Relaxed structures: Pnma PdGe(011) on Fm-3m Pd(111)

2 cells of PdGe(011) on 12 of Pd(111), with [100] along [10-1]; the film is strained by −0.8% and −4.4% in the plane and +3.6% along its normal. The learned potential PET-MAD placed the film on the substrate, for up to three pairs of terminations. DFT then relaxed up to 6 Å on each side of the interface, with the rest of the substrate held and the rest of the film rigid, and the same atoms of each slab alone.

The interface (32 Ge and 104 Pd atoms), relaxed in r2SCAN+rVV10:
136
Lattice="-5.5115 0 0 0 -14.3193 0 0 0 38.4" pbc="T T F"
Pd -4.131 -13.524 6.986
Pd -1.375 -13.524 6.986
Pd -5.509 -11.138 6.986
Pd -2.753 -11.138 6.986
Pd -4.131 -8.751 6.986
Pd -1.375 -8.751 6.986
Pd -5.509 -6.365 6.986
Pd -2.753 -6.365 6.986
Pd -4.131 -3.978 6.986
Pd -1.375 -3.978 6.986
Pd -5.509 -1.591 6.986
Pd -2.753 -1.591 6.986
Pd -5.511 -12.731 9.241
Pd -2.755 -12.731 9.241
Pd -4.133 -10.345 9.241
Pd -1.377 -10.345 9.241
Pd -5.511 -7.958 9.241
Pd -2.755 -7.958 9.241
Pd -4.133 -5.572 9.241
Pd -1.377 -5.572 9.241
Pd -5.511 -3.185 9.241
Pd -2.755 -3.185 9.241
Pd -4.133 -0.799 9.241
Pd -1.377 -0.799 9.241
Pd -4.134 -11.933 11.469
Pd -1.378 -11.933 11.469
Pd -2.756 -9.546 11.469
Pd 0 -9.546 11.469
Pd -4.134 -7.16 11.469
Pd -1.378 -7.16 11.469
Pd -2.756 -4.773 11.469
Pd 0 -4.773 11.469
Pd -4.134 -2.387 11.469
Pd -1.378 -2.387 11.469
Pd -2.756 0 11.469
Pd 0 0 11.469
Pd -4.093 -13.526 13.687
Pd -1.346 -13.52 13.699
Pd -5.495 -11.132 13.676
Pd -2.755 -11.116 13.688
Pd -4.152 -8.729 13.727
Pd -1.388 -8.712 13.701
Pd -0.019 -6.36 13.723
Pd -2.772 -6.341 13.716
Pd -4.129 -3.966 13.704
Pd -1.368 -3.971 13.7
Pd -5.482 -1.584 13.73
Pd -2.72 -1.569 13.709
Pd -5.402 -12.744 15.892
Pd -2.686 -12.693 15.914
Pd -1.323 -10.296 15.853
Pd -2.744 -3.127 15.911
Pd -4.142 -10.322 15.963
Pd -2.785 -7.897 15.962
Pd -4.21 -5.565 15.951
Pd -1.403 -5.544 15.977
Pd -0.007 -3.187 15.974
Pd -4.072 -0.76 15.98
Pd -1.304 -0.76 16.005
Pd -0.021 -7.95 16.055
Pd -1.13 -11.856 18.013
Pd -2.626 -9.62 18.043
Pd -2.903 -4.701 18.065
Pd -4.212 -2.345 18.178
Pd -2.645 -14.216 18.26
Pd -4.012 -11.909 18.261
Pd -1.428 -7.134 18.302
Pd -1.381 -2.359 18.286
Pd -5.412 -14.268 18.351
Pd -4.189 -7.091 18.378
Pd -0.087 -4.736 18.431
Pd -5.409 -9.498 18.505
Ge -2.185 -12.264 20.01
Ge -2.989 -8.495 20.013
Ge -2.948 -1.547 20.014
Ge -1.87 -5.165 20.073
Pd -3.979 -10.757 20.807
Pd -3.891 -3.728 20.777
Pd -1.123 -0.086 20.869
Pd -1.055 -7.283 21.035
Pd -3.904 -13.722 21.059
Pd -1.217 -10.115 21.056
Pd -1.149 -2.974 21.131
Pd -3.814 -6.534 21.24
Ge -0.167 -12.241 21.942
Ge -4.86 -8.735 22.04
Ge -4.869 -1.542 21.974
Ge -0.096 -5.071 22.055
Ge -2.855 -10.444 23.026
Ge -2.866 -3.276 23.029
Ge -2.185 -14.01 23.059
Ge -2.148 -6.844 23.177
Pd -3.945 -12.541 23.946
Pd -1.099 -8.983 23.974
Pd -3.929 -5.373 23.999
Pd -1.102 -1.802 23.954
Pd -1.18 -11.914 24.316
Pd -3.86 -1.169 24.32
Pd -3.858 -8.341 24.366
Pd -1.168 -4.725 24.355
Ge -0.138 -14.026 25.197
Ge -4.894 -10.468 25.209
Ge -0.134 -6.866 25.223
Ge -4.891 -3.266 25.22
Ge -2.887 -12.182 26.259
Ge -2.136 -8.602 26.259
Ge -2.887 -5.022 26.259
Ge -2.136 -1.443 26.259
Pd -3.918 -14.299 27.129
Pd -1.103 -10.721 27.13
Pd -3.918 -7.14 27.129
Pd -1.103 -3.561 27.13
Pd -1.189 -13.688 27.506
Pd -3.833 -10.107 27.503
Pd -1.189 -6.528 27.506
Pd -3.833 -2.947 27.503
Ge -4.933 -12.21 28.378
Ge -0.089 -8.629 28.379
Ge -4.933 -5.05 28.378
Ge -0.089 -1.469 28.379
Ge -2.894 -13.906 29.498
Ge -2.122 -10.326 29.496
Ge -2.894 -6.747 29.498
Ge -2.122 -3.167 29.496
Pd -1.067 -12.453 30.3
Pd -3.95 -8.873 30.296
Pd -1.067 -5.293 30.3
Pd -3.95 -1.713 30.296
Pd -3.891 -11.755 30.552
Pd -1.126 -8.175 30.559
Pd -3.891 -4.595 30.552
Pd -1.126 -1.015 30.559
Ge -4.79 -13.915 31.46
Ge -0.222 -10.334 31.463
Ge -4.79 -6.756 31.46
Ge -0.222 -3.175 31.463

The strained slab of Pnma PdGe(011) alone (32 Ge and 32 Pd atoms), relaxed in r2SCAN+rVV10:
64
Lattice="-5.5115 0 0 0 -14.3193 0 0 0 25.6" pbc="T T F"
Ge -2.034 -12.394 7.039
Ge -2.932 -8.815 7.039
Ge -2.034 -5.235 7.039
Ge -2.932 -1.655 7.039
Pd -3.858 -10.971 7.988
Pd -1.107 -7.391 7.989
Pd -3.858 -3.811 7.988
Pd -1.107 -0.231 7.989
Pd -3.793 -13.832 8.228
Pd -1.173 -10.252 8.228
Pd -3.793 -6.672 8.228
Pd -1.172 -3.092 8.228
Ge -0.116 -12.391 9.004
Ge -4.85 -8.811 9.004
Ge -0.116 -5.231 9.004
Ge -4.85 -1.651 9.004
Ge -2.146 -14.051 10.163
Ge -2.821 -10.471 10.163
Ge -2.145 -6.891 10.163
Ge -2.821 -3.311 10.163
Pd -3.911 -12.58 11.037
Pd -1.055 -9 11.037
Pd -3.911 -5.42 11.037
Pd -1.055 -1.84 11.037
Pd -1.134 -11.955 11.384
Pd -3.832 -8.375 11.384
Pd -1.134 -4.795 11.384
Pd -3.832 -1.215 11.384
Ge -0.1 -14.068 12.273
Ge -4.866 -10.488 12.273
Ge -0.1 -6.908 12.273
Ge -4.866 -3.328 12.273
Ge -2.859 -12.229 13.317
Ge -2.108 -8.649 13.317
Ge -2.859 -5.069 13.317
Ge -2.108 -1.49 13.317
Pd -1.075 -10.768 14.187
Pd -3.89 -7.187 14.186
Pd -1.075 -3.608 14.187
Pd -3.89 -0.027 14.186
Pd -1.161 -13.735 14.563
Pd -3.805 -10.154 14.561
Pd -1.161 -6.575 14.563
Pd -3.805 -2.994 14.561
Ge -4.905 -12.257 15.436
Ge -0.061 -8.676 15.436
Ge -4.905 -5.097 15.436
Ge -0.061 -1.516 15.436
Ge -2.866 -13.953 16.555
Ge -2.094 -10.373 16.553
Ge -2.866 -6.793 16.555
Ge -2.094 -3.213 16.553
Pd -1.039 -12.5 17.358
Pd -3.921 -8.92 17.353
Pd -1.039 -5.34 17.358
Pd -3.921 -1.76 17.353
Pd -3.862 -11.802 17.61
Pd -1.097 -8.222 17.616
Pd -3.862 -4.642 17.61
Pd -1.097 -1.062 17.616
Ge -4.761 -13.962 18.518
Ge -0.194 -10.381 18.52
Ge -4.761 -6.803 18.518
Ge -0.194 -3.222 18.52
